Relaxed structures: I4/mmm In(110) on Pm-3m NbRh3(100)

5 cells of In(110) on 4 of NbRh3(100), with [1-13] along [010]; the film is strained by +4.4% and +3.4% in the plane and −6.0% along its normal. The learned potential PET-MAD placed the film on the substrate, for up to three pairs of terminations. DFT then relaxed up to 6 Å on each side of the interface, with the rest of the substrate held and the rest of the film rigid, and the same atoms of each slab alone.

The interface (In25Nb12Rh36), relaxed in r2SCAN+rVV10:
73
Lattice="7.7194 0 0 0 7.7194 0 0 0 33.6" pbc="T T F"
Rh 1.93 1.93 6.606
Rh 5.79 1.93 6.606
Rh 1.93 5.789 6.606
Rh 5.79 5.789 6.606
Nb 0.002 3.859 6.652
Nb 3.862 3.859 6.652
Nb 0.002 7.718 6.652
Nb 3.862 7.718 6.652
Rh 1.928 0 8.465
Rh 5.788 0 8.465
Rh -0.001 1.928 8.464
Rh 3.859 1.928 8.464
Rh 1.928 3.86 8.465
Rh 5.788 3.86 8.465
Rh -0.001 5.788 8.464
Rh 3.859 5.788 8.464
Rh 1.93 1.93 10.414
Rh 5.79 1.93 10.414
Rh 1.93 5.789 10.414
Rh 5.79 5.789 10.414
Nb -0.001 0.001 10.452
Nb 3.859 0.001 10.452
Nb -0.001 3.86 10.452
Nb 3.859 3.86 10.452
Rh 1.931 0 12.312
Rh 0.003 1.921 12.323
Rh 3.86 1.922 12.322
Rh 1.931 3.859 12.325
Rh 5.791 3.859 12.325
Rh 0.001 5.795 12.322
Rh 3.861 5.794 12.323
Rh 5.792 7.715 12.311
Rh 5.795 1.886 14.248
Rh 1.929 5.822 14.25
Rh 1.934 1.891 14.261
Nb 0.007 3.856 14.299
Nb 3.861 3.854 14.298
Rh 5.795 5.823 14.268
Nb 0.005 7.715 14.346
Nb 3.865 7.717 14.341
Rh 5.795 3.841 15.998
Rh 1.933 3.86 16.011
Rh 0.005 1.942 16.139
Rh 3.875 1.942 16.134
Rh 0.006 5.76 16.146
Rh 3.856 5.763 16.132
Rh 1.937 7.713 16.175
Rh 5.795 7.712 16.18
In 1.95 2.267 18.097
In 5.801 2.291 18.14
In 1.928 5.423 18.143
In 5.784 5.399 18.091
In 3.888 7.709 18.148
In 7.714 7.715 18.154
In 3.819 3.814 20.095
In 0.084 3.278 20.372
In 2.002 0.123 20.533
In 6.395 6.555 20.73
In 7.192 1.052 22.732
In 2.56 2.595 22.732
In 5.648 4.139 22.732
In 1.016 5.683 22.732
In 4.104 7.227 22.732
In 1.789 0.274 24.927
In 4.877 1.818 24.927
In 0.246 3.362 24.927
In 3.333 4.906 24.927
In 6.421 6.45 24.927
In 7.193 1.05 27.124
In 2.562 2.594 27.124
In 5.649 4.138 27.124
In 1.018 5.682 27.124
In 4.105 7.226 27.124

The strained slab of I4/mmm In(110) alone (In25), relaxed in r2SCAN+rVV10:
25
Lattice="7.7194 0 0 0 7.7194 0 0 0 22.4" pbc="T T F"
In 1.416 5.33 6.33
In 4.13 7.055 6.439
In 7.557 0.42 6.545
In 2.415 2.269 6.459
In 6.069 4.539 6.551
In 5.141 1.879 8.225
In 3.538 4.691 8.934
In 0.394 3.171 8.957
In 2.06 0.098 9.055
In 6.59 6.393 9.108
In 7.383 0.877 11.229
In 2.752 2.421 11.229
In 5.84 3.964 11.229
In 1.208 5.508 11.229
In 4.296 7.052 11.229
In 1.981 0.1 13.424
In 5.069 1.643 13.424
In 0.437 3.187 13.424
In 3.525 4.731 13.424
In 6.612 6.275 13.424
In 7.385 0.875 15.621
In 2.753 2.419 15.621
In 5.841 3.963 15.621
In 1.209 5.507 15.621
In 4.297 7.051 15.621

The interface (In25Nb12Rh36), relaxed in r2SCAN+rVV10:
73
Lattice="7.7194 0 0 0 7.7194 0 0 0 33.6" pbc="T T F"
Rh 0.002 1.93 6.521
Rh 3.862 1.93 6.521
Rh 1.933 3.857 6.521
Rh 5.792 3.857 6.521
Rh 0.002 5.789 6.521
Rh 3.862 5.789 6.521
Rh 1.933 7.717 6.521
Rh 5.792 7.717 6.521
Nb 0 0 8.277
Nb 3.86 0 8.277
Rh 1.93 1.929 8.318
Rh 5.79 1.929 8.318
Nb 0 3.859 8.277
Nb 3.86 3.859 8.277
Rh 1.93 5.788 8.318
Rh 5.79 5.788 8.318
Rh 1.929 -0.001 10.254
Rh 5.789 -0.001 10.254
Rh 0.001 1.929 10.254
Rh 3.86 1.929 10.254
Rh 1.929 3.859 10.254
Rh 5.789 3.859 10.254
Rh 0.001 5.788 10.254
Rh 3.86 5.788 10.254
Rh 5.789 1.929 12.144
Nb 0.009 3.869 12.13
Nb 3.85 3.868 12.13
Nb 0.009 7.709 12.13
Nb 3.85 7.709 12.13
Rh 1.931 1.929 12.166
Rh 1.93 5.788 12.186
Rh 5.79 5.788 12.166
Rh 0.017 1.934 14.087
Rh 3.843 1.924 14.09
Rh 5.784 3.876 14.089
Rh 5.794 7.702 14.088
Rh 1.935 3.875 14.175
Rh 0.017 5.785 14.175
Rh 3.843 5.793 14.175
Rh 1.926 7.701 14.175
Nb 3.926 0.062 15.93
Nb 7.654 0.066 15.927
Rh 5.789 1.928 15.917
Nb 3.924 3.793 15.93
Nb 7.653 3.793 15.927
Rh 1.93 1.928 16.037
Rh 5.789 5.789 16.038
Rh 1.933 5.788 16.166
In 1.961 0.253 18.18
In 1.887 3.604 18.178
In 4.124 5.752 18.192
In 7.476 5.824 18.169
In 5.818 1.939 18.451
In 0.378 1.236 20.536
In 3.586 2.869 20.505
In 6.607 4.247 20.528
In 4.973 7.458 20.522
In 1.928 5.886 20.673
In 2.716 0.479 22.862
In 5.804 2.023 22.862
In 1.173 3.567 22.862
In 4.26 5.111 22.862
In 7.348 6.655 22.862
In 0.402 1.246 25.057
In 3.489 2.79 25.057
In 6.577 4.334 25.057
In 1.946 5.878 25.057
In 5.033 7.421 25.057
In 2.718 0.478 27.253
In 5.805 2.022 27.253
In 1.174 3.566 27.253
In 4.261 5.11 27.253
In 7.349 6.654 27.253
